Relaxed structures: Pm-3m NbRh3(110) on F-43m GaSb(110)

4 cells of NbRh3(110) on 3 of GaSb(110), with [001] along [1-1-2]; the film is strained by −3.1% and −3.1% in the plane and +2.5% along its normal. The learned potential PET-MAD placed the film on the substrate, for up to three pairs of terminations. DFT then relaxed up to 6 Å on each side of the interface, with the rest of the substrate held and the rest of the film rigid, and the same atoms of each slab alone.

The interface (33 Ga, 20 Nb, 60 Rh and 33 Sb atoms), relaxed in r2SCAN+rVV10:
146
Lattice="4.3202 6.1097 0 -8.6404 6.1097 0 0 0 50.4" pbc="T T F"
Sb -2.166 1.736 7.059
Sb -6.486 7.846 7.059
Sb -2.166 7.846 7.059
Ga -0.007 0.458 7.839
Ga -4.328 6.568 7.839
Ga -0.007 6.568 7.839
Ga -2.155 3.026 9.397
Ga -6.476 9.136 9.397
Ga -2.156 9.136 9.397
Sb -4.317 4.568 9.525
Sb 0.003 4.568 9.525
Sb -4.317 10.677 9.525
Sb -2.157 1.552 11.632
Sb -6.477 7.662 11.632
Sb -2.157 7.662 11.632
Ga 0.003 0.015 11.668
Ga -4.317 6.124 11.668
Ga 0.003 6.124 11.668
Ga -2.16 3.055 13.813
Ga 2.16 3.055 13.813
Sb -4.32 4.582 13.813
Sb 0 4.582 13.813
Ga -2.16 9.165 13.813
Sb -4.32 10.692 13.813
Ga 0 0 15.974
Sb -2.16 1.527 15.974
Ga -4.32 6.11 15.974
Ga 0 6.11 15.974
Sb -6.48 7.637 15.974
Sb -2.16 7.637 15.974
Ga -2.16 3.055 18.134
Ga 2.16 3.055 18.134
Sb -4.32 4.582 18.134
Sb 0 4.582 18.134
Ga -2.16 9.165 18.134
Sb -4.32 10.692 18.134
Ga 0 0 20.294
Sb -2.16 1.527 20.294
Ga -4.32 6.11 20.294
Ga 0 6.11 20.294
Sb -6.48 7.637 20.294
Sb -2.16 7.637 20.294
Ga -2.16 3.055 22.454
Ga 2.16 3.055 22.454
Sb -4.32 4.582 22.454
Sb 0 4.582 22.454
Ga -2.16 9.165 22.454
Sb -4.32 10.692 22.454
Ga 0.06 6.359 24.374
Sb -6.497 7.433 24.495
Ga -4.251 6.104 24.633
Sb -2.142 7.72 24.712
Ga -4.394 12.084 24.726
Sb -2.135 1.672 24.769
Sb 0.102 4.295 25.926
Ga -6.479 8.817 26.685
Ga -1.941 9.121 27.028
Sb -4.327 10.341 26.96
Ga -2.179 3.555 27.088
Sb -4.463 5.001 27.074
Sb -1.298 1.024 27.831
Ga 0.204 4.841 28.394
Sb -7.192 7.801 29.144
Sb -0.798 7.812 29.283
Rh -1.046 3.099 29.494
Rh -5.034 6.111 29.468
Rh -3.01 9.326 29.46
Ga -5.145 10.822 29.628
Ga -2.976 4.691 29.686
Rh 1.434 6.364 29.661
Rh -1.025 5.668 30.804
Rh -7.519 5.694 30.86
Rh -5.406 8.677 30.878
Rh -3.268 2.591 30.986
Nb -5.392 4.11 31.048
Nb 1.099 4.072 31.035
Nb -3.212 7.193 30.998
Nb -0.941 1.046 31.154
Rh -1.047 3.355 32.288
Rh -5.338 6.4 32.303
Rh 1.125 6.385 32.34
Rh -3.214 9.453 32.291
Rh 1.164 1.807 32.418
Rh 3.287 4.844 32.372
Rh -3.168 4.884 32.38
Rh -1.042 7.886 32.384
Rh -5.359 4.106 33.732
Rh 1.117 4.104 33.749
Nb -7.514 5.627 33.749
Rh -3.205 7.171 33.74
Rh -1.041 1.052 33.773
Nb -3.211 2.583 33.764
Nb -1.041 5.636 33.777
Nb -5.349 8.686 33.792
Rh -3.212 4.881 35.145
Rh 3.27 4.875 35.148
Rh -5.37 6.398 35.144
Rh -1.051 7.932 35.141
Rh -3.203 9.462 35.144
Rh 1.113 1.821 35.152
Rh -1.048 3.348 35.153
Rh 1.114 6.401 35.164
Nb -1.054 1.062 36.555
Rh -3.214 2.589 36.555
Nb -5.374 4.117 36.555
Nb 1.106 4.117 36.555
Rh -7.534 5.644 36.555
Rh -1.054 5.644 36.555
Nb -3.214 7.171 36.555
Rh -5.374 8.699 36.555
Rh 1.103 1.827 37.926
Rh -1.054 3.352 37.938
Rh -3.217 4.882 37.926
Rh 3.263 4.882 37.926
Rh -5.375 6.407 37.938
Rh 1.106 6.407 37.938
Rh -1.057 7.936 37.926
Rh -3.215 9.462 37.938
Rh -1.052 1.059 39.328
Nb -3.213 2.588 39.344
Rh -5.372 4.114 39.328
Rh 1.108 4.114 39.328
Nb -7.533 5.643 39.344
Nb -1.053 5.643 39.344
Rh -3.212 7.168 39.328
Nb -5.373 8.698 39.344
Rh 1.129 1.808 40.67
Rh -1.04 3.341 40.723
Rh -3.192 4.863 40.67
Rh 3.289 4.863 40.67
Rh -5.361 6.396 40.723
Rh 1.12 6.396 40.723
Rh -1.031 7.918 40.67
Rh -3.2 9.451 40.723
Nb -0.982 1.01 42.109
Rh -3.224 2.594 42.072
Nb -5.302 4.065 42.109
Nb 1.178 4.065 42.109
Rh -7.544 5.649 42.072
Rh -1.064 5.649 42.072
Nb -3.142 7.12 42.109
Rh -5.384 8.704 42.072
Rh -0.836 3.194 43.341
Rh -5.156 6.249 43.341
Rh 1.324 6.249 43.341
Rh -2.996 9.304 43.341

The strained slab of Pm-3m NbRh3(110) alone (20 Nb and 60 Rh atoms), relaxed in r2SCAN+rVV10:
80
Lattice="4.3202 6.1097 0 -8.6404 6.1097 0 0 0 26.88" pbc="T T F"
Rh -0.835 3.183 6.638
Rh -5.155 6.238 6.638
Rh 1.325 6.238 6.638
Rh -2.995 9.293 6.638
Nb -0.952 0.975 7.869
Rh -3.204 2.568 7.908
Nb -5.272 4.03 7.869
Nb 1.209 4.03 7.869
Rh -7.524 5.623 7.908
Rh -1.044 5.623 7.908
Nb -3.112 7.085 7.869
Rh -5.364 8.678 7.908
Rh 1.149 1.781 9.3
Rh -1.024 3.317 9.255
Rh -3.171 4.836 9.3
Rh 3.309 4.836 9.3
Rh -5.344 6.372 9.255
Rh 1.136 6.372 9.255
Rh -1.011 7.891 9.3
Rh -3.184 9.427 9.255
Rh -1.026 1.028 10.647
Nb -3.189 2.557 10.642
Rh -5.346 4.082 10.647
Rh 1.134 4.082 10.647
Nb -7.509 5.612 10.642
Nb -1.029 5.612 10.642
Rh -3.186 7.137 10.647
Nb -5.349 8.667 10.642
Rh 1.119 1.802 12.061
Rh -1.035 3.325 12.063
Rh -3.201 4.857 12.061
Rh 3.28 4.857 12.061
Rh -5.355 6.38 12.063
Rh 1.125 6.38 12.063
Rh -1.041 7.912 12.061
Rh -3.195 9.435 12.063
Nb -1.037 1.036 13.443
Rh -3.197 2.563 13.443
Nb -5.357 4.091 13.443
Nb 1.123 4.091 13.443
Rh -7.518 5.618 13.443
Rh -1.037 5.618 13.443
Nb -3.197 7.146 13.443
Rh -5.357 8.673 13.443
Rh 1.12 1.801 14.814
Rh -1.038 3.326 14.827
Rh -3.201 4.856 14.814
Rh 3.28 4.856 14.814
Rh -5.358 6.381 14.827
Rh 1.123 6.381 14.827
Rh -1.04 7.911 14.814
Rh -3.198 9.436 14.827
Rh -1.035 1.033 16.217
Nb -3.196 2.563 16.232
Rh -5.355 4.088 16.217
Rh 1.125 4.088 16.217
Nb -7.516 5.618 16.232
Nb -1.036 5.618 16.232
Rh -3.195 7.143 16.217
Nb -5.356 8.672 16.232
Rh 1.145 1.782 17.558
Rh -1.024 3.315 17.611
Rh -3.175 4.837 17.558
Rh 3.305 4.837 17.558
Rh -5.344 6.37 17.611
Rh 1.137 6.37 17.611
Rh -1.015 7.892 17.558
Rh -3.184 9.425 17.611
Nb -0.965 0.985 18.998
Rh -3.207 2.569 18.961
Nb -5.285 4.04 18.998
Nb 1.195 4.04 18.998
Rh -7.527 5.624 18.961
Rh -1.047 5.624 18.961
Nb -3.125 7.094 18.998
Rh -5.367 8.678 18.961
Rh -0.819 3.168 20.23
Rh -5.139 6.223 20.23
Rh 1.341 6.223 20.23
Rh -2.979 9.278 20.23

The interface (33 Ga, 20 Nb, 60 Rh and 33 Sb atoms), relaxed in r2SCAN+rVV10:
146
Lattice="4.3202 6.1097 0 -8.6404 6.1097 0 0 0 50.4" pbc="T T F"
Sb -2.166 1.736 7.314
Sb -6.486 7.846 7.314
Sb -2.166 7.846 7.314
Ga -0.007 0.458 8.093
Ga -4.328 6.568 8.093
Ga -0.007 6.568 8.093
Ga -2.155 3.026 9.651
Ga -6.476 9.136 9.651
Ga -2.156 9.136 9.651
Sb -4.317 4.568 9.779
Sb 0.003 4.568 9.779
Sb -4.317 10.677 9.779
Ga 0.003 0.015 11.922
Sb -2.157 1.552 11.886
Ga -4.317 6.124 11.922
Ga 0.003 6.124 11.922
Sb -6.477 7.662 11.886
Sb -2.157 7.662 11.886
Ga -2.16 3.055 14.068
Ga 2.16 3.055 14.068
Sb -4.32 4.582 14.068
Sb 0 4.582 14.068
Ga -2.16 9.165 14.068
Sb -4.32 10.692 14.068
Ga 0 0 16.228
Sb -2.16 1.527 16.228
Ga -4.32 6.11 16.228
Ga 0 6.11 16.228
Sb -6.48 7.637 16.228
Sb -2.16 7.637 16.228
Ga -2.16 3.055 18.388
Ga 2.16 3.055 18.388
Sb -4.32 4.582 18.388
Sb 0 4.582 18.388
Ga -2.16 9.165 18.388
Sb -4.32 10.692 18.388
Ga 0 0 20.548
Sb -2.16 1.527 20.548
Ga -4.32 6.11 20.548
Ga 0 6.11 20.548
Sb -6.48 7.637 20.548
Sb -2.16 7.637 20.548
Ga -2.16 3.055 22.708
Ga 2.16 3.055 22.708
Sb -4.32 4.582 22.708
Sb 0 4.582 22.708
Ga -2.16 9.165 22.708
Sb -4.32 10.692 22.708
Ga -4.277 6.234 24.735
Ga 4.218 6.148 24.814
Sb -6.543 7.58 24.777
Sb -2.042 7.595 24.796
Sb -2.214 1.584 24.977
Ga 0.052 5.991 24.988
Ga -2.061 9.389 26.662
Sb -4.384 10.559 26.801
Ga 2.06 2.952 26.902
Sb -4.243 4.795 26.883
Ga -2.222 3.016 27.289
Sb 0.006 4.617 27.344
Sb 2.182 6.253 29.099
Sb -6.679 7.775 29.249
Sb -1.85 8.781 29.24
Ga -4.264 5.986 29.283
Ga -4.17 10.596 29.437
Ga -1.968 4.391 29.589
Rh -6.388 5.269 30.621
Rh 0.116 5.315 30.565
Rh -4.259 8.273 30.578
Rh 0.037 0.623 30.704
Rh -2.161 2.193 30.682
Rh -4.237 3.728 30.741
Rh 2.313 3.836 30.703
Rh -2.129 6.68 30.705
Nb 0.078 2.995 31.842
Nb -4.241 6.005 32.092
Rh 0.032 7.532 32.085
Rh -6.41 7.555 32.098
Nb -2.091 9.079 32.133
Rh -4.228 10.579 32.124
Rh -2.07 4.475 32.16
Nb 2.225 6.036 32.151
Rh 0.075 0.696 33.461
Rh -2.066 2.198 33.458
Rh -4.239 3.722 33.502
Rh 2.216 3.718 33.476
Rh 0.076 5.232 33.453
Rh -6.401 5.265 33.472
Rh -2.092 6.766 33.499
Rh -4.257 8.295 33.478
Nb -6.404 7.543 34.849
Nb 0.086 7.53 34.793
Nb -4.246 10.603 34.81
Rh 0.074 2.961 34.863
Nb -2.082 4.482 34.875
Rh -4.242 6.011 34.876
Rh 2.238 6.015 34.878
Rh -2.086 9.068 34.877
Rh 0.075 0.668 36.247
Rh -2.085 2.195 36.247
Rh -4.245 3.723 36.247
Rh 2.236 3.723 36.247
Rh -6.405 5.25 36.247
Rh 0.075 5.25 36.247
Rh -2.085 6.778 36.247
Rh -4.245 8.305 36.247
Nb 0.075 2.959 37.646
Rh -2.085 4.487 37.646
Nb -4.245 6.014 37.646
Nb 2.236 6.014 37.646
Rh -6.405 7.541 37.646
Rh 0.075 7.541 37.646
Nb -2.085 9.069 37.646
Rh -4.245 10.596 37.646
Rh 0.074 0.668 39.04
Rh -2.084 2.194 39.04
Rh -4.246 3.723 39.04
Rh 2.234 3.723 39.04
Rh -6.404 5.248 39.04
Rh 0.076 5.249 39.04
Rh -2.086 6.778 39.04
Rh -4.244 8.303 39.04
Nb -2.085 4.487 40.425
Nb -6.406 7.542 40.425
Nb 0.075 7.542 40.425
Nb -4.245 10.597 40.425
Rh 0.075 2.958 40.467
Rh -4.245 6.012 40.467
Rh 2.235 6.012 40.467
Rh -2.085 9.067 40.467
Rh 0.068 0.671 41.877
Rh -2.079 2.189 41.879
Rh -4.252 3.726 41.877
Rh 2.228 3.726 41.877
Rh -6.399 5.244 41.879
Rh 0.082 5.244 41.879
Rh -2.092 6.781 41.877
Rh -4.239 8.299 41.879
Nb 0.076 2.958 43.07
Rh -2.086 4.484 43.138
Nb -4.244 6.013 43.07
Nb 2.236 6.013 43.07
Rh -6.407 7.539 43.138
Rh 0.074 7.539 43.138
Nb -2.084 9.068 43.07
Rh -4.246 10.594 43.138

The strained slab of Pm-3m NbRh3(110) alone (20 Nb and 60 Rh atoms), relaxed in r2SCAN+rVV10:
80
Lattice="4.3202 6.1097 0 -8.6404 6.1097 0 0 0 25.6" pbc="T T F"
Rh 0.056 0.689 6.608
Rh -2.084 2.202 6.608
Rh -4.264 3.744 6.608
Rh 2.216 3.744 6.608
Rh -6.404 5.257 6.608
Rh 0.076 5.257 6.608
Rh -2.104 6.799 6.608
Rh -4.244 8.312 6.608
Nb 0.066 2.973 7.843
Nb -4.254 6.028 7.843
Nb 2.226 6.028 7.843
Nb -2.094 9.083 7.843
Rh -2.094 4.5 7.969
Rh -6.414 7.555 7.969
Rh 0.066 7.555 7.969
Rh -4.254 10.61 7.969
Rh 0.064 0.683 9.318
Rh -2.092 2.208 9.318
Rh -4.256 3.738 9.318
Rh 2.225 3.738 9.318
Rh -6.412 5.263 9.318
Rh 0.068 5.263 9.318
Rh -2.096 6.793 9.318
Rh -4.252 8.318 9.318
Rh 0.066 2.973 10.695
Nb -2.094 4.501 10.679
Rh -4.254 6.028 10.695
Rh 2.226 6.028 10.695
Nb -6.415 7.556 10.679
Nb 0.066 7.556 10.679
Rh -2.094 9.083 10.695
Nb -4.254 10.61 10.679
Rh 0.066 0.682 12.075
Rh -2.094 2.209 12.075
Rh -4.254 3.737 12.075
Rh 2.226 3.737 12.075
Rh -6.414 5.264 12.075
Rh 0.066 5.264 12.075
Rh -2.094 6.792 12.075
Rh -4.254 8.319 12.075
Nb 0.066 2.973 13.474
Rh -2.094 4.5 13.474
Nb -4.254 6.028 13.474
Nb 2.226 6.028 13.474
Rh -6.414 7.555 13.474
Rh 0.066 7.555 13.474
Nb -2.094 9.083 13.474
Rh -4.254 10.61 13.474
Rh 0.065 0.682 14.868
Rh -2.093 2.208 14.868
Rh -4.256 3.737 14.868
Rh 2.225 3.737 14.868
Rh -6.413 5.263 14.868
Rh 0.067 5.263 14.868
Rh -2.095 6.792 14.868
Rh -4.253 8.317 14.868
Rh 0.066 2.972 16.295
Nb -2.095 4.501 16.252
Rh -4.255 6.026 16.295
Rh 2.226 6.026 16.295
Nb -6.415 7.556 16.252
Nb 0.066 7.556 16.252
Rh -2.094 9.081 16.295
Nb -4.255 10.611 16.252
Rh 0.059 0.685 17.704
Rh -2.088 2.203 17.707
Rh -4.262 3.74 17.704
Rh 2.219 3.74 17.704
Rh -6.408 5.258 17.707
Rh 0.072 5.258 17.707
Rh -2.102 6.795 17.704
Rh -4.248 8.312 17.707
Nb 0.067 2.972 18.897
Nb -4.253 6.027 18.897
Nb 2.227 6.027 18.897
Nb -2.093 9.082 18.897
Rh -2.096 4.498 18.966
Rh -6.416 7.553 18.966
Rh 0.065 7.553 18.966
Rh -4.256 10.608 18.966

The interface (33 Ga, 20 Nb, 60 Rh and 33 Sb atoms), relaxed in r2SCAN+rVV10:
146
Lattice="4.3202 6.1097 0 -8.6404 6.1097 0 0 0 50.4" pbc="T T F"
Sb -2.166 1.736 7.085
Sb -6.486 7.846 7.085
Sb -2.166 7.846 7.085
Ga -0.007 0.458 7.865
Ga -4.328 6.568 7.865
Ga -0.007 6.568 7.865
Ga -2.155 3.026 9.422
Ga -6.476 9.136 9.422
Ga -2.156 9.136 9.422
Sb -4.317 4.568 9.55
Sb 0.003 4.568 9.55
Sb -4.317 10.677 9.55
Ga 0.003 0.015 11.693
Sb -2.157 1.552 11.658
Ga -4.317 6.124 11.693
Ga 0.003 6.124 11.693
Sb -6.477 7.662 11.658
Sb -2.157 7.662 11.658
Ga -2.16 3.055 13.839
Ga 2.16 3.055 13.839
Sb -4.32 4.582 13.839
Sb 0 4.582 13.839
Ga -2.16 9.165 13.839
Sb -4.32 10.692 13.839
Ga 0 0 15.999
Sb -2.16 1.527 15.999
Ga -4.32 6.11 15.999
Ga 0 6.11 15.999
Sb -6.48 7.637 15.999
Sb -2.16 7.637 15.999
Ga -2.16 3.055 18.159
Ga 2.16 3.055 18.159
Sb -4.32 4.582 18.159
Sb 0 4.582 18.159
Ga -2.16 9.165 18.159
Sb -4.32 10.692 18.159
Ga 0 0 20.32
Sb -2.16 1.527 20.32
Ga -4.32 6.11 20.32
Ga 0 6.11 20.32
Sb -6.48 7.637 20.32
Sb -2.16 7.637 20.32
Ga -2.16 3.055 22.48
Ga 2.16 3.055 22.48
Sb -4.32 4.582 22.48
Sb 0 4.582 22.48
Ga -2.16 9.165 22.48
Sb -4.32 10.692 22.48
Ga 0 0.115 24.517
Ga 0.025 6.118 24.636
Sb -2.212 7.497 24.557
Sb -6.456 7.658 24.614
Sb -2.162 1.593 24.676
Ga -4.377 5.959 24.789
Sb -4.252 10.705 26.533
Ga 2.134 3.295 26.591
Ga -2.244 8.976 26.688
Ga -1.999 3.07 26.897
Sb 0 4.839 26.931
Sb -4.368 4.352 27.05
Sb -6.283 7.677 28.547
Ga -7.949 5.637 28.822
Sb -2.821 7.928 29.156
Sb -1.248 1.935 29.291
Ga -0.222 5.938 29.489
Ga -5.288 5.04 29.561
Rh -4.871 7.177 30.708
Rh -2.916 10.117 30.702
Rh -0.733 3.977 30.887
Rh 1.392 7.066 30.932
Nb 1.419 2.486 31.046
Nb -2.789 5.549 31.017
Nb 3.557 5.553 31.1
Nb -0.689 8.552 31.055
Rh -5.031 4.796 32.192
Rh 1.433 4.757 32.244
Rh -7.157 6.321 32.216
Rh -0.726 1.717 32.342
Rh -2.863 3.261 32.281
Rh -2.873 7.87 32.314
Rh -5.025 9.369 32.266
Rh -0.712 6.279 32.357
Rh 1.45 2.485 33.73
Rh -2.901 5.543 33.673
Rh 3.611 5.538 33.709
Nb -5.047 7.075 33.714
Rh -0.708 8.623 33.679
Nb -2.871 10.144 33.715
Nb -0.719 4.013 33.755
Nb 1.441 7.074 33.757
Rh -0.712 1.718 35.115
Rh -2.882 3.26 35.113
Rh -5.035 4.784 35.102
Rh 1.449 4.779 35.108
Rh -7.202 6.312 35.102
Rh -0.728 6.313 35.112
Rh -2.876 7.843 35.08
Rh -5.035 9.367 35.109
Nb 1.444 2.491 36.503
Rh -0.716 4.018 36.503
Nb -2.876 5.545 36.503
Nb 3.605 5.545 36.503
Rh -5.036 7.073 36.503
Rh 1.445 7.073 36.503
Nb -0.716 8.6 36.503
Rh -2.876 10.128 36.503
Rh -0.716 1.727 37.902
Rh -2.876 3.254 37.902
Rh -5.036 4.782 37.902
Rh 1.445 4.782 37.902
Rh -7.196 6.309 37.902
Rh -0.716 6.309 37.902
Rh -2.876 7.837 37.902
Rh -5.036 9.364 37.902
Rh 1.444 2.491 39.264
Nb -0.717 4.019 39.299
Rh -2.876 5.546 39.264
Rh 3.604 5.546 39.264
Nb -5.037 7.074 39.299
Nb 1.443 7.074 39.299
Rh -0.716 8.601 39.264
Nb -2.877 10.129 39.299
Rh -0.714 1.724 40.653
Rh -2.878 3.257 40.653
Rh -5.034 4.779 40.653
Rh 1.446 4.779 40.653
Rh -7.199 6.312 40.653
Rh -0.718 6.312 40.653
Rh -2.874 7.834 40.653
Rh -5.039 9.366 40.653
Rh -0.717 4.018 41.993
Rh -5.037 7.073 41.993
Rh 1.444 7.073 41.993
Rh -2.877 10.128 41.993
Nb 1.442 2.491 42.116
Nb -2.878 5.545 42.116
Nb 3.602 5.546 42.116
Nb -0.718 8.6 42.116
Rh -0.709 1.72 43.342
Rh -2.88 3.255 43.342
Rh -5.029 4.775 43.342
Rh 1.452 4.775 43.342
Rh -7.2 6.31 43.342
Rh -0.72 6.31 43.342
Rh -2.869 7.83 43.342
Rh -5.04 9.365 43.342

The strained slab of Pm-3m NbRh3(110) alone (20 Nb and 60 Rh atoms), relaxed in r2SCAN+rVV10:
80
Lattice="4.3202 6.1097 0 -8.6404 6.1097 0 0 0 25.6" pbc="T T F"
Rh -0.73 4.011 6.591
Rh -5.05 7.066 6.591
Rh 1.43 7.066 6.591
Rh -2.89 10.121 6.591
Nb 1.431 2.484 6.731
Nb -2.89 5.539 6.731
Nb 3.591 5.539 6.731
Nb -0.73 8.594 6.731
Rh -0.734 1.723 7.852
Rh -2.886 3.245 7.853
Rh -5.054 4.777 7.852
Rh 1.427 4.777 7.852
Rh -7.207 6.3 7.853
Rh -0.726 6.3 7.853
Rh -2.894 7.832 7.852
Rh -5.046 9.355 7.853
Rh 1.43 2.484 9.29
Nb -0.73 4.011 9.346
Rh -2.89 5.539 9.29
Rh 3.59 5.539 9.29
Nb -5.05 7.066 9.346
Nb 1.43 7.066 9.346
Rh -0.73 8.594 9.29
Nb -2.89 10.121 9.346
Rh -0.723 1.715 10.732
Rh -2.897 3.252 10.731
Rh -5.043 4.77 10.732
Rh 1.437 4.77 10.732
Rh -7.217 6.307 10.731
Rh -0.737 6.307 10.731
Rh -2.883 7.825 10.732
Rh -5.057 9.362 10.731
Nb 1.43 2.484 12.127
Rh -0.73 4.011 12.127
Nb -2.89 5.539 12.127
Nb 3.59 5.539 12.127
Rh -5.05 7.066 12.127
Rh 1.43 7.066 12.127
Nb -0.73 8.594 12.127
Rh -2.89 10.121 12.127
Rh -0.73 1.72 13.526
Rh -2.89 3.248 13.526
Rh -5.05 4.775 13.526
Rh 1.43 4.775 13.526
Rh -7.21 6.302 13.526
Rh -0.73 6.302 13.526
Rh -2.89 7.83 13.526
Rh -5.05 9.357 13.526
Rh 1.43 2.484 14.888
Nb -0.731 4.013 14.923
Rh -2.891 5.539 14.888
Rh 3.59 5.539 14.888
Nb -5.052 7.067 14.923
Nb 1.429 7.067 14.923
Rh -0.73 8.594 14.888
Nb -2.891 10.122 14.923
Rh -0.728 1.717 16.278
Rh -2.893 3.25 16.277
Rh -5.048 4.772 16.278
Rh 1.432 4.772 16.278
Rh -7.213 6.305 16.277
Rh -0.733 6.305 16.277
Rh -2.888 7.827 16.278
Rh -5.053 9.36 16.277
Rh -0.731 4.011 17.617
Rh -5.051 7.066 17.617
Rh 1.429 7.066 17.617
Rh -2.891 10.121 17.617
Nb 1.428 2.484 17.741
Nb -2.892 5.539 17.741
Nb 3.588 5.539 17.741
Nb -0.732 8.594 17.741
Rh -0.723 1.713 18.967
Rh -2.894 3.248 18.967
Rh -5.043 4.768 18.967
Rh 1.437 4.768 18.967
Rh -7.214 6.303 18.967
Rh -0.734 6.303 18.967
Rh -2.883 7.823 18.967
Rh -5.054 9.358 18.967
